Relaxed crystal structures

BaHf4Se8 (R-3m), relaxed in r2SCAN:
{"group": "R-3m", "cell": {"a": 7.522, "c": 23.676}, "sites": [["Ba", "3a", 0, 0, 0], ["Hf", "3b", 0, 0, 0.5], ["Hf", "9d", 0.5, 0, 0.5], ["Se", "6c", 0, 0, 0.2328], ["Se", "18h", 0.1645, 0.8355, 0.5671]]}
